Relaxed structures from a DFT study of Bi on P's site at the antiphase boundary on (110) in GaP (F-43m); after sliding sideways from the ideal structure

They can include metastable forms, forms that only their symmetry keeps from distorting, and reference structures, such as a clean host or a free molecule. Many lattices were held, and may come from another functional. Learned potentials proposed many of the starting structures, and made any amorphous part.

A periodic cell with the fault and a point defect at one site (1 Bi, 108 Ga and 107 P atoms), relaxed in r2SCAN:
216
Lattice="0 10.9329 0 -11.5961 0 0 0 0 34.8195" pbc="T T T"
Ga -9.665 2.942 0.895
Ga -5.805 2.938 0.939
Ga -1.93 2.938 0.939
P -7.733 4.311 0.922
P -3.867 4.291 0.915
P -0.002 4.31 0.922
Ga -9.665 8.417 0.942
Ga -5.791 8.424 0.931
Ga -1.944 8.424 0.931
P -7.731 9.78 0.925
P -3.867 9.794 0.921
P -0.003 9.78 0.925
P -9.665 1.584 2.831
Ga -7.711 5.714 2.822
Ga -3.867 5.652 2.832
Ga -0.022 5.713 2.822
Ga -7.727 0.213 2.851
Ga -3.867 0.204 2.861
Ga -0.007 0.212 2.852
P -5.797 1.577 2.891
P -1.936 1.576 2.891
P -5.77 7.045 2.859
P -1.964 7.044 2.859
P -9.665 7.052 2.885
Ga -9.664 3.112 4.639
P -7.698 4.379 4.745
P -0.034 4.379 4.746
P -7.701 9.739 4.746
P -0.033 9.738 4.746
Ga -5.801 2.963 4.821
Ga -1.931 2.962 4.821
P -3.866 4.319 4.774
Ga -9.665 8.417 4.838
Ga -5.776 8.388 4.813
Ga -1.957 8.387 4.813
P -3.866 9.781 4.788
Bi -9.662 1.43 6.686
Ga -3.864 0.09 6.808
P -5.754 1.519 6.753
P -1.975 1.519 6.753
Ga -11.592 5.546 6.808
Ga -7.735 5.545 6.807
Ga -3.866 5.537 6.802
P -9.664 6.972 6.761
P -5.795 6.958 6.767
P -1.937 6.958 6.767
Ga -7.497 10.86 6.8
Ga -0.231 10.861 6.799
P -5.804 2.585 8.691
P -1.927 2.586 8.691
Ga -7.724 4.038 8.694
Ga -3.865 3.997 8.655
Ga -0.007 4.038 8.694
P -5.764 8.009 8.717
P -1.964 8.009 8.717
P -9.662 8.062 8.685
Ga -7.682 9.418 8.687
Ga -0.046 9.419 8.687
Ga -3.864 9.466 8.655
P -9.663 2.706 8.915
Ga -5.798 1.133 10.612
Ga -1.931 1.134 10.612
Ga -9.663 6.613 10.619
Ga -5.767 6.594 10.649
Ga -1.961 6.594 10.649
Ga -9.663 1.154 10.69
P -3.864 5.209 10.686
P -7.712 5.277 10.698
P -0.017 5.277 10.697
P -11.591 10.712 10.666
P -7.733 10.711 10.666
P -3.864 10.71 10.665
P -9.663 2.525 12.617
P -5.804 2.514 12.553
P -1.925 2.514 12.553
Ga -7.73 3.892 12.6
Ga -3.864 3.865 12.605
Ga 0.001 3.891 12.601
P -9.663 7.995 12.554
P -5.788 8 12.563
P -1.941 8 12.563
Ga -7.728 9.358 12.591
Ga -3.864 9.371 12.601
Ga -0.001 9.358 12.591
Ga -9.663 1.155 14.538
Ga -5.803 1.156 14.501
Ga -1.926 1.156 14.501
P -7.727 5.262 14.52
P -3.865 5.255 14.514
P -0.002 5.262 14.52
Ga -9.663 6.624 14.496
Ga -5.794 6.625 14.501
Ga -1.935 6.625 14.5
P -11.594 10.721 14.519
P -7.731 10.721 14.519
P -3.864 10.735 14.521
P -5.799 2.527 16.438
P -1.93 2.527 16.438
Ga -7.73 3.895 16.443
Ga -3.864 3.891 16.439
Ga 0.001 3.895 16.443
P -9.662 7.989 16.438
P -5.794 7.991 16.441
P -1.935 7.99 16.441
Ga -7.729 9.354 16.439
Ga -3.864 9.36 16.439
Ga 0 9.354 16.439
P -9.662 2.529 16.463
Ga -9.663 1.158 18.392
Ga -5.799 1.159 18.376
Ga -1.931 1.159 18.376
P -7.729 5.263 18.364
P -3.865 5.259 18.361
P 0 5.263 18.364
Ga -9.663 6.625 18.379
Ga -5.796 6.626 18.38
Ga -1.934 6.625 18.38
P -7.73 10.726 18.361
P -3.865 10.729 18.36
P 0 10.725 18.361
P -9.663 2.527 20.328
P -5.798 2.526 20.319
P -1.932 2.526 20.319
Ga -7.73 3.892 20.282
Ga -3.865 3.89 20.28
Ga 0 3.892 20.282
P -9.663 7.994 20.32
P -5.797 7.994 20.321
P -1.934 7.993 20.321
Ga -7.73 9.358 20.28
Ga -3.865 9.36 20.28
Ga -0.001 9.358 20.28
P -3.866 5.25 22.198
P -7.731 5.251 22.199
P -0.001 5.252 22.2
P -7.731 10.717 22.199
P -3.866 10.718 22.199
P -0.001 10.717 22.199
Ga -9.664 1.141 22.256
Ga -5.799 1.142 22.252
Ga -1.933 1.142 22.252
Ga -9.664 6.609 22.253
Ga -5.798 6.609 22.253
Ga -1.934 6.609 22.253
P -9.664 2.596 24.168
P -5.799 2.595 24.167
P -1.933 2.595 24.167
Ga -7.732 4.013 24.207
Ga -3.866 4.012 24.207
Ga -0.001 4.013 24.208
P -9.664 8.063 24.168
P -5.798 8.062 24.168
P -1.934 8.062 24.168
Ga -7.731 9.479 24.208
Ga -3.866 9.48 24.208
Ga -0.002 9.479 24.208
Ga -7.732 5.558 26.05
Ga -0.002 5.558 26.05
Ga -7.732 0.091 26.05
Ga -3.867 0.092 26.05
Ga -0.002 0.091 26.05
P -9.665 1.508 26.089
P -5.8 1.508 26.09
P -1.934 1.509 26.09
Ga -3.867 5.557 26.05
P -9.665 6.975 26.09
P -5.799 6.975 26.09
P -1.935 6.975 26.09
Ga -9.665 2.962 28
Ga -5.8 2.96 28.006
Ga -1.934 2.961 28.006
Ga -9.665 8.428 28.005
Ga -5.799 8.428 28.004
Ga -1.935 8.428 28.004
P -7.732 4.32 28.059
P -3.867 4.318 28.059
P -0.002 4.32 28.059
P -7.732 9.786 28.059
P -3.867 9.787 28.06
P -0.002 9.786 28.059
P -9.665 1.575 29.928
P -5.801 1.577 29.94
P -1.934 1.577 29.94
P -9.665 7.044 29.938
P -5.799 7.043 29.937
P -1.936 7.043 29.937
Ga -7.732 0.211 29.978
Ga -3.867 0.213 29.98
Ga -0.002 0.211 29.978
Ga -7.732 5.68 29.977
Ga -3.867 5.677 29.978
Ga -0.003 5.68 29.977
Ga -9.666 2.947 31.862
Ga -5.802 2.948 31.88
Ga -1.933 2.948 31.88
P -7.734 4.313 31.896
P -3.867 4.309 31.898
P -0.001 4.313 31.896
Ga -9.665 8.408 31.882
Ga -5.798 8.41 31.879
Ga -1.937 8.41 31.878
P -7.732 9.771 31.897
P -3.867 9.777 31.899
P -0.003 9.771 31.897
Ga -7.733 0.208 33.816
Ga -3.867 0.221 33.816
Ga -0.002 0.208 33.816
P -9.665 1.573 33.789
P -5.805 1.578 33.817
P -1.93 1.578 33.817
Ga -7.731 5.679 33.82
Ga -3.867 5.676 33.822
Ga -0.004 5.679 33.82
P -9.665 7.045 33.824
P -5.798 7.046 33.819
P -1.937 7.046 33.819

A periodic cell with the fault and a point defect at one site (1 Bi, 108 Ga and 107 P atoms), relaxed in r2SCAN:
216
Lattice="0 10.9329 0 -11.5961 0 0 0 0 34.8195" pbc="T T T"
Ga -9.657 2.941 0.949
Ga -1.938 2.941 0.949
P -7.729 4.305 0.929
P -3.866 4.305 0.929
P 0 4.307 0.867
Ga -9.642 8.438 0.919
Ga -5.798 8.38 0.932
Ga -1.953 8.438 0.919
P -7.702 9.772 0.898
P -3.893 9.772 0.898
P 0 9.778 0.924
Ga -5.798 2.936 0.953
Ga 0 5.811 2.663
Ga -7.709 0.171 2.834
Ga -3.887 0.171 2.835
Ga 0.001 0.198 2.86
P -9.631 1.527 2.868
P -1.964 1.527 2.867
P -5.798 1.568 2.898
Ga -7.735 5.668 2.851
Ga -3.861 5.668 2.851
P -5.798 7.032 2.896
P -9.633 7.09 2.861
P -1.962 7.09 2.861
Ga -2.111 2.808 4.85
Ga -5.798 2.962 4.837
P -7.7 4.32 4.788
P -3.896 4.32 4.788
Bi -0.001 4.324 4.795
Ga -9.663 8.424 4.842
Ga -5.798 8.407 4.842
Ga -1.933 8.424 4.842
P -7.724 9.775 4.785
P -3.873 9.775 4.786
P 0 9.779 4.786
Ga -9.486 2.808 4.85
Ga -7.694 0.043 6.825
Ga -3.903 0.043 6.825
Ga 0 0.066 6.806
P -9.628 1.438 6.798
P -1.968 1.438 6.798
P -5.798 1.505 6.763
Ga -7.739 5.548 6.812
Ga -3.859 5.548 6.812
P -9.646 7.015 6.81
P -5.799 6.961 6.773
P -1.951 7.015 6.81
Ga 0 5.696 7.011
P -9.661 2.585 8.689
P -5.799 2.588 8.691
P -1.937 2.584 8.689
Ga -7.731 4.004 8.655
Ga -3.866 4.004 8.655
Ga -0.001 4.009 8.705
P -5.799 8.023 8.715
P -9.641 8.094 8.733
P -1.957 8.094 8.733
Ga -7.696 9.47 8.688
Ga -3.901 9.47 8.688
Ga -0.001 9.483 8.674
Ga -9.664 1.148 10.621
Ga -1.935 1.148 10.621
Ga -5.799 1.156 10.627
Ga -9.664 6.608 10.627
Ga -5.799 6.582 10.627
Ga -1.935 6.608 10.627
P -7.738 5.237 10.672
P -3.86 5.237 10.672
P -0.001 5.244 10.713
P -7.725 10.729 10.681
P -3.874 10.729 10.681
P -0.001 10.726 10.678
P -5.8 7.989 12.548
P -9.667 2.525 12.561
P -5.8 2.535 12.56
P -1.933 2.525 12.561
Ga -7.737 3.891 12.598
Ga -3.863 3.891 12.598
Ga -0.002 3.892 12.625
P -9.664 7.995 12.558
P -1.936 7.995 12.558
Ga -7.731 9.36 12.594
Ga -3.869 9.36 12.594
Ga -0.002 9.36 12.594
Ga -9.665 1.156 14.5
Ga -5.8 1.16 14.498
Ga -1.935 1.156 14.5
P -7.734 5.264 14.515
P -3.867 5.264 14.514
P -0.002 5.266 14.534
Ga -9.665 6.629 14.502
Ga -5.8 6.628 14.496
Ga -1.935 6.629 14.502
P -7.731 10.727 14.516
P -3.869 10.727 14.516
P -0.002 10.726 14.516
P -9.665 2.527 16.437
P -5.8 2.528 16.436
P -1.935 2.527 16.437
Ga -7.733 3.894 16.436
Ga -3.867 3.895 16.436
Ga -0.002 3.893 16.447
P -9.665 7.996 16.44
P -5.8 7.993 16.436
P -1.936 7.996 16.44
Ga -7.732 9.36 16.438
Ga -3.869 9.36 16.439
Ga -0.002 9.36 16.439
Ga -9.664 1.16 18.376
Ga -5.8 1.162 18.375
Ga -1.935 1.161 18.376
P -7.732 5.262 18.358
P -3.867 5.262 18.358
P -0.002 5.263 18.364
Ga -9.665 6.627 18.377
Ga -5.8 6.626 18.375
Ga -1.935 6.627 18.377
P -7.732 10.73 18.359
P -3.868 10.73 18.359
P -0.002 10.73 18.359
P -9.664 2.528 20.317
P -5.799 2.529 20.317
P -1.934 2.528 20.317
Ga -7.732 3.893 20.277
Ga -3.866 3.893 20.277
Ga -0.001 3.892 20.279
P -9.664 7.995 20.317
P -5.799 7.994 20.316
P -1.934 7.995 20.317
Ga -7.731 9.359 20.277
Ga -3.867 9.36 20.277
Ga -0.001 9.36 20.277
Ga -9.664 1.142 22.249
Ga -5.799 1.143 22.249
Ga -1.933 1.142 22.249
P -7.731 5.252 22.195
P -3.866 5.252 22.195
P 0 5.252 22.195
Ga -9.664 6.61 22.249
Ga -5.799 6.609 22.249
Ga -1.933 6.61 22.249
P -7.731 10.718 22.195
P -3.866 10.718 22.195
P 0 10.718 22.196
P -9.664 2.595 24.164
P -5.798 2.596 24.164
P -1.933 2.595 24.164
Ga -7.731 4.012 24.204
Ga -3.865 4.012 24.204
Ga 0 4.012 24.201
P -9.663 8.063 24.164
P -5.798 8.062 24.164
P -1.933 8.063 24.164
Ga -7.73 9.479 24.204
Ga -3.866 9.479 24.203
Ga 0 9.479 24.204
Ga -7.73 0.091 26.046
Ga -3.866 0.091 26.046
Ga 0 0.091 26.047
Ga -7.731 5.557 26.047
Ga -3.865 5.557 26.047
Ga 0 5.558 26.04
P -9.663 1.507 26.086
P -5.798 1.509 26.086
P -1.933 1.507 26.086
P -9.663 6.975 26.085
P -5.798 6.973 26.086
P -1.933 6.975 26.085
Ga -9.663 2.959 28.002
Ga -5.798 2.961 28.003
Ga -1.933 2.959 28.002
P 0 4.318 28.045
Ga -9.663 8.428 28
Ga -5.798 8.425 28.002
Ga -1.933 8.428 28
P -7.731 4.319 28.057
P -3.865 4.319 28.057
P -7.729 9.785 28.054
P -3.866 9.785 28.054
P 0 9.785 28.056
P -9.662 1.573 29.934
P -5.798 1.577 29.936
P -1.933 1.573 29.934
P -9.663 7.046 29.933
P -5.797 7.043 29.936
P -1.932 7.046 29.933
Ga -7.728 0.209 29.973
Ga -3.867 0.21 29.973
Ga 0.001 0.208 29.977
Ga -7.732 5.679 29.976
Ga -3.863 5.68 29.975
Ga 0.001 5.68 29.957
Ga -9.662 2.94 31.875
Ga -1.932 2.94 31.875
Ga -5.798 2.951 31.874
P -7.734 4.308 31.894
P -3.861 4.308 31.893
P 0.001 4.304 31.864
Ga -9.662 8.411 31.877
Ga -5.798 8.408 31.88
Ga -1.933 8.412 31.877
P -7.728 9.776 31.894
P -3.867 9.776 31.894
P 0.001 9.776 31.9
Ga -7.721 0.221 33.81
Ga -3.874 0.221 33.81
Ga 0 0.215 33.823
P -9.662 1.579 33.821
P -5.798 1.592 33.815
P -1.934 1.579 33.821
Ga -7.735 5.67 33.819
Ga -3.86 5.67 33.819
Ga 0.001 5.672 33.774
P -9.663 7.043 33.814
P -5.797 7.026 33.811
P -1.932 7.043 33.814

A periodic cell with the fault and a point defect at one site (1 Bi, 108 Ga and 107 P atoms), relaxed in r2SCAN:
216
Lattice="0 10.9329 0 -11.5961 0 0 0 0 34.8195" pbc="T T T"
Ga -9.663 3.069 0.77
Ga -5.8 2.933 0.947
Ga -1.929 2.933 0.947
P -3.865 4.297 0.933
P -7.7 4.353 0.902
P -0.03 4.353 0.902
Ga -5.772 8.369 0.925
Ga -1.956 8.369 0.925
P -7.698 9.718 0.899
P -0.031 9.719 0.9
P -3.864 9.768 0.935
Ga -9.663 8.394 0.952
Ga -7.549 0.054 2.861
Ga -0.18 0.055 2.862
Ga -3.864 0.205 2.866
Bi -9.663 1.569 2.92
P -5.765 1.573 2.905
P -1.963 1.573 2.904
Ga -7.728 5.679 2.862
Ga -3.864 5.659 2.862
Ga 0 5.678 2.862
P -9.662 7.039 2.904
P -5.788 7.035 2.9
P -1.94 7.035 2.9
P -3.864 4.311 4.794
P -7.695 4.37 4.825
P -0.033 4.37 4.825
Ga -9.662 8.411 4.848
P -7.695 9.729 4.826
P -0.033 9.73 4.826
P -3.864 9.774 4.793
Ga -5.799 2.951 4.854
Ga -1.929 2.952 4.854
Ga -5.773 8.381 4.873
Ga -1.955 8.381 4.873
Ga -9.662 3.104 5.043
Ga -7.729 0.095 6.807
Ga -3.864 0.081 6.805
Ga 0.001 0.095 6.808
P -9.662 1.531 6.823
P -5.795 1.503 6.772
P -1.933 1.503 6.772
Ga -3.864 5.524 6.827
Ga -7.711 5.579 6.84
Ga -0.017 5.579 6.84
P -9.662 6.974 6.781
P -5.773 6.963 6.807
P -1.955 6.963 6.807
P -5.803 2.585 8.7
P -1.926 2.585 8.7
Ga -11.592 4.01 8.67
Ga -7.734 4.009 8.67
Ga -3.865 3.99 8.667
P -9.662 8.066 8.701
P -5.79 8.074 8.712
P -1.939 8.074 8.712
Ga -11.592 9.485 8.659
Ga -7.733 9.485 8.659
Ga -3.864 9.492 8.669
P -9.663 2.59 8.754
Ga -5.802 1.141 10.622
Ga -1.928 1.141 10.622
Ga -9.663 6.61 10.618
Ga -5.795 6.614 10.623
Ga -1.935 6.614 10.623
Ga -9.663 1.137 10.651
P -3.865 5.25 10.667
P -7.728 5.255 10.676
P -0.002 5.255 10.676
P -7.73 10.712 10.677
P -3.865 10.725 10.678
P 0.001 10.712 10.677
P -9.664 2.531 12.57
P -5.799 2.53 12.551
P -1.932 2.53 12.551
Ga -7.73 3.896 12.595
Ga -3.865 3.895 12.59
Ga -0.001 3.896 12.595
P -9.663 7.992 12.554
P -5.795 7.993 12.558
P -1.935 7.993 12.558
Ga -7.729 9.355 12.595
Ga -3.865 9.361 12.594
Ga -0.001 9.355 12.595
Ga -9.664 1.16 14.504
Ga -5.799 1.161 14.494
Ga -1.933 1.161 14.494
P -7.731 5.264 14.515
P -3.866 5.26 14.512
P -0.001 5.264 14.515
Ga -9.664 6.626 14.496
Ga -5.797 6.626 14.498
Ga -1.935 6.626 14.498
P -7.731 10.728 14.512
P -3.866 10.731 14.512
P -0.001 10.729 14.512
P -9.665 2.528 16.439
P -5.8 2.527 16.433
P -1.933 2.527 16.433
Ga -7.732 3.894 16.435
Ga -3.867 3.893 16.433
Ga -0.001 3.894 16.435
P -9.665 7.995 16.434
P -5.798 7.995 16.435
P -1.935 7.995 16.435
Ga -7.731 9.361 16.433
Ga -3.867 9.362 16.433
Ga -0.002 9.361 16.433
Ga -9.665 1.16 18.375
Ga -5.8 1.16 18.372
Ga -1.934 1.16 18.372
P -7.732 5.263 18.355
P -3.867 5.262 18.354
P -0.002 5.263 18.355
Ga -9.665 6.627 18.372
Ga -5.799 6.627 18.372
Ga -1.935 6.627 18.372
P -7.732 10.729 18.355
P -3.867 10.729 18.355
P -0.002 10.728 18.355
P -9.665 2.528 20.314
P -5.8 2.528 20.314
P -1.934 2.527 20.313
Ga -7.733 3.893 20.273
Ga -3.867 3.892 20.273
Ga -0.002 3.893 20.273
P -9.665 7.994 20.314
P -5.8 7.994 20.314
P -1.935 7.994 20.314
Ga -7.732 9.358 20.273
Ga -3.867 9.359 20.273
Ga -0.002 9.358 20.273
Ga -9.666 1.141 22.244
Ga -5.8 1.142 22.246
Ga -1.935 1.142 22.246
P -3.868 5.25 22.192
P -7.733 5.251 22.192
P -0.002 5.251 22.192
Ga -9.666 6.609 22.246
Ga -5.8 6.608 22.246
Ga -1.935 6.608 22.246
P -7.733 10.717 22.191
P -3.868 10.717 22.191
P -0.002 10.717 22.192
P -9.665 2.595 24.155
P -5.8 2.594 24.161
P -1.934 2.594 24.161
Ga -7.733 4.011 24.2
Ga -3.867 4.01 24.201
Ga -0.002 4.011 24.2
P -9.665 8.062 24.161
P -5.8 8.062 24.16
P -1.935 8.061 24.16
Ga -7.732 9.478 24.201
Ga -3.867 9.479 24.2
Ga -0.002 9.478 24.201
Ga -7.732 0.09 26.044
Ga -3.867 0.09 26.044
Ga -0.002 0.089 26.044
Ga -7.732 5.557 26.042
Ga -3.867 5.555 26.043
Ga -0.002 5.557 26.042
P -9.665 1.507 26.076
P -5.8 1.507 26.084
P -1.934 1.507 26.084
P -9.665 6.973 26.082
P -5.799 6.973 26.081
P -1.935 6.973 26.081
Ga -9.665 2.962 27.983
Ga -5.801 2.961 27.998
Ga -1.932 2.961 27.998
Ga -9.665 8.422 28
Ga -5.798 8.424 27.997
Ga -1.936 8.424 27.996
P -7.732 4.321 28.051
P -3.866 4.318 28.053
P -0.001 4.321 28.051
P -7.732 9.78 28.052
P -3.867 9.785 28.054
P -0.002 9.78 28.052
P -9.664 1.57 29.903
P -5.803 1.574 29.93
P -1.929 1.574 29.93
P -9.664 7.042 29.937
P -5.797 7.042 29.931
P -1.935 7.042 29.931
Ga -7.732 0.206 29.97
Ga -3.866 0.217 29.969
Ga 0 0.206 29.97
Ga -7.73 5.677 29.973
Ga -3.866 5.674 29.975
Ga -0.002 5.677 29.973
Ga -9.663 2.936 31.835
Ga -5.803 2.935 31.875
Ga -1.928 2.935 31.875
P -7.732 4.306 31.891
P -3.865 4.288 31.885
P 0.001 4.306 31.891
Ga -9.664 8.413 31.88
Ga -5.789 8.419 31.867
Ga -1.942 8.419 31.867
P -7.729 9.776 31.896
P -3.866 9.79 31.891
P -0.002 9.776 31.896
Ga -7.724 0.207 33.825
Ga -3.865 0.204 33.83
Ga -0.006 0.207 33.825
P -9.663 1.575 33.765
P -5.797 1.574 33.824
P -1.934 1.574 33.823
Ga -3.865 5.643 33.807
Ga -7.709 5.702 33.798
Ga -0.021 5.701 33.798
P -9.663 7.043 33.817
P -5.769 7.036 33.79
P -1.961 7.037 33.79

A periodic cell with the fault and a point defect at one site (1 Bi, 108 Ga and 107 P atoms), relaxed in r2SCAN:
216
Lattice="0 10.9329 0 -11.5961 0 0 0 0 34.8195" pbc="T T T"
P -7.699 4.308 0.942
P -3.896 4.308 0.942
Bi 0 4.311 0.938
P -7.723 9.766 0.942
P -3.873 9.766 0.941
P 0.001 9.773 0.942
Ga -9.487 2.794 0.962
Ga -2.108 2.794 0.962
Ga -5.798 2.942 0.959
Ga -9.663 8.411 0.959
Ga -5.798 8.392 0.958
Ga -1.932 8.411 0.959
Ga -11.595 0.197 2.873
Ga -7.704 0.169 2.895
Ga -3.89 0.169 2.895
P -9.63 1.522 2.945
P -1.964 1.522 2.945
P -5.797 1.57 2.91
Ga -7.733 5.669 2.876
Ga -3.861 5.669 2.876
P -5.797 7.034 2.912
P -9.63 7.092 2.946
P -1.963 7.092 2.946
Ga -11.595 5.813 3.06
Ga -5.796 2.954 4.848
P -7.728 4.317 4.799
P -3.865 4.317 4.799
P -11.594 9.787 4.806
P -7.698 9.78 4.832
P -3.894 9.78 4.832
Ga -9.657 2.959 4.851
Ga -1.936 2.959 4.851
P -11.594 4.322 4.86
Ga -5.796 8.392 4.871
Ga -9.639 8.454 4.881
Ga -1.953 8.454 4.88
Ga -11.594 0.093 6.814
Ga -7.719 0.101 6.828
Ga -3.872 0.101 6.828
P -9.66 1.509 6.775
P -5.796 1.521 6.783
P -1.931 1.509 6.775
Ga -7.737 5.548 6.817
Ga -3.855 5.548 6.816
P -9.662 6.976 6.782
P -5.796 6.951 6.786
P -1.93 6.976 6.782
Ga -11.594 5.557 6.863
P -9.663 2.59 8.703
P -5.796 2.603 8.706
P -1.929 2.59 8.703
Ga -11.594 4.009 8.691
Ga -7.734 4.01 8.663
Ga -3.857 4.01 8.663
P -9.66 8.063 8.705
P -5.796 8.057 8.699
P -1.932 8.063 8.705
Ga -11.594 9.479 8.659
Ga -7.727 9.478 8.663
Ga -3.864 9.479 8.663
Ga -9.661 1.137 10.618
Ga -5.796 1.143 10.617
Ga -1.931 1.138 10.618
Ga -9.661 6.609 10.621
Ga -5.796 6.607 10.616
Ga -1.93 6.609 10.621
P -11.594 5.251 10.691
P -7.73 5.251 10.671
P -3.862 5.251 10.671
P -11.594 10.714 10.671
P -7.726 10.715 10.673
P -3.865 10.715 10.673
P -9.661 2.524 12.55
P -5.796 2.527 12.55
P -1.931 2.524 12.55
Ga -11.594 3.889 12.601
Ga -7.729 3.891 12.589
Ga -3.863 3.891 12.589
P -9.661 7.993 12.553
P -5.796 7.991 12.551
P -1.931 7.993 12.553
Ga -11.594 9.357 12.591
Ga -7.727 9.357 12.592
Ga -3.865 9.357 12.592
Ga -9.661 1.158 14.492
Ga -5.797 1.159 14.492
Ga -1.932 1.158 14.492
P -11.595 5.261 14.516
P -7.73 5.26 14.509
P -3.864 5.26 14.509
Ga -9.662 6.625 14.493
Ga -5.797 6.624 14.492
Ga -1.932 6.625 14.493
P -11.595 10.727 14.509
P -7.728 10.727 14.51
P -3.865 10.727 14.51
P -9.663 2.525 16.43
P -5.797 2.526 16.43
P -1.932 2.525 16.431
Ga -7.73 3.892 16.43
Ga -3.865 3.892 16.43
Ga 0.001 3.891 16.433
P -9.663 7.993 16.431
P -5.798 7.991 16.43
P -1.932 7.993 16.431
Ga -7.73 9.358 16.431
Ga -3.865 9.358 16.431
Ga 0.001 9.359 16.43
Ga -9.663 1.158 18.368
Ga -5.798 1.159 18.368
Ga -1.933 1.158 18.368
P -7.731 5.261 18.351
P -3.866 5.261 18.351
P 0 5.261 18.351
Ga -9.664 6.625 18.368
Ga -5.798 6.625 18.368
Ga -1.933 6.625 18.368
P -7.73 10.727 18.351
P -3.866 10.727 18.351
P 0 10.727 18.351
P -9.664 2.525 20.309
P -5.799 2.527 20.31
P -1.934 2.526 20.309
Ga -7.732 3.891 20.27
Ga -3.866 3.891 20.27
Ga -0.001 3.89 20.266
P -9.664 7.993 20.31
P -5.799 7.992 20.31
P -1.934 7.993 20.309
Ga -7.731 9.358 20.27
Ga -3.867 9.358 20.27
Ga -0.001 9.358 20.271
Ga -9.665 1.141 22.242
Ga -5.8 1.142 22.242
Ga -1.935 1.141 22.242
P -7.733 5.249 22.189
P -3.867 5.249 22.189
P -0.002 5.25 22.181
Ga -9.665 6.608 22.241
Ga -5.8 6.606 22.242
Ga -1.935 6.608 22.241
P -7.732 10.717 22.188
P -3.868 10.717 22.188
P -0.002 10.717 22.189
P -9.665 2.594 24.158
P -5.8 2.596 24.157
P -1.935 2.594 24.158
Ga -7.733 4.012 24.198
Ga -3.867 4.012 24.198
Ga -0.002 4.011 24.187
P -9.665 8.063 24.154
P -5.8 8.059 24.157
P -1.936 8.063 24.154
Ga -7.731 9.478 24.196
Ga -3.869 9.478 24.196
Ga -0.002 9.478 24.197
Ga -7.731 0.089 26.038
Ga -3.87 0.089 26.038
Ga -0.002 0.087 26.042
Ga -7.735 5.559 26.04
Ga -3.866 5.559 26.04
Ga -0.003 5.562 26.019
P -9.665 1.503 26.079
P -5.801 1.509 26.08
P -1.936 1.503 26.079
P -9.666 6.977 26.077
P -5.801 6.973 26.081
P -1.935 6.977 26.077
Ga -9.666 2.956 27.993
Ga -5.801 2.968 27.992
Ga -1.935 2.956 27.993
P -7.738 4.318 28.048
P -3.864 4.318 28.048
P -0.002 4.314 28.017
Ga -9.664 8.429 27.995
Ga -5.8 8.425 27.997
Ga -1.936 8.429 27.995
P -7.731 9.787 28.049
P -3.87 9.787 28.049
P -0.002 9.787 28.055
P -9.664 1.58 29.935
P -5.8 1.594 29.928
P -1.936 1.58 29.935
Ga -0.002 5.673 29.924
P -9.665 7.043 29.926
P -5.8 7.024 29.922
P -1.935 7.043 29.926
Ga -7.723 0.222 29.962
Ga -3.876 0.222 29.962
Ga -0.002 0.216 29.975
Ga -7.737 5.67 29.971
Ga -3.862 5.67 29.97
P -0.001 4.309 31.835
Ga -9.659 2.943 31.884
Ga -5.799 2.938 31.889
Ga -1.94 2.943 31.884
P -7.73 4.307 31.9
P -3.868 4.307 31.9
Ga -9.643 8.439 31.854
Ga -5.799 8.379 31.863
Ga -1.955 8.439 31.854
P -7.703 9.772 31.867
P -3.895 9.772 31.867
P -0.001 9.778 31.893
Ga -0.001 5.813 33.634
Ga -7.707 0.17 33.806
Ga -3.89 0.17 33.806
Ga 0 0.199 33.83
P -9.631 1.525 33.799
P -1.966 1.525 33.799
P -5.799 1.57 33.831
Ga -7.735 5.67 33.824
Ga -3.862 5.67 33.824
P -5.798 7.035 33.826
P -9.633 7.093 33.794
P -1.964 7.093 33.794
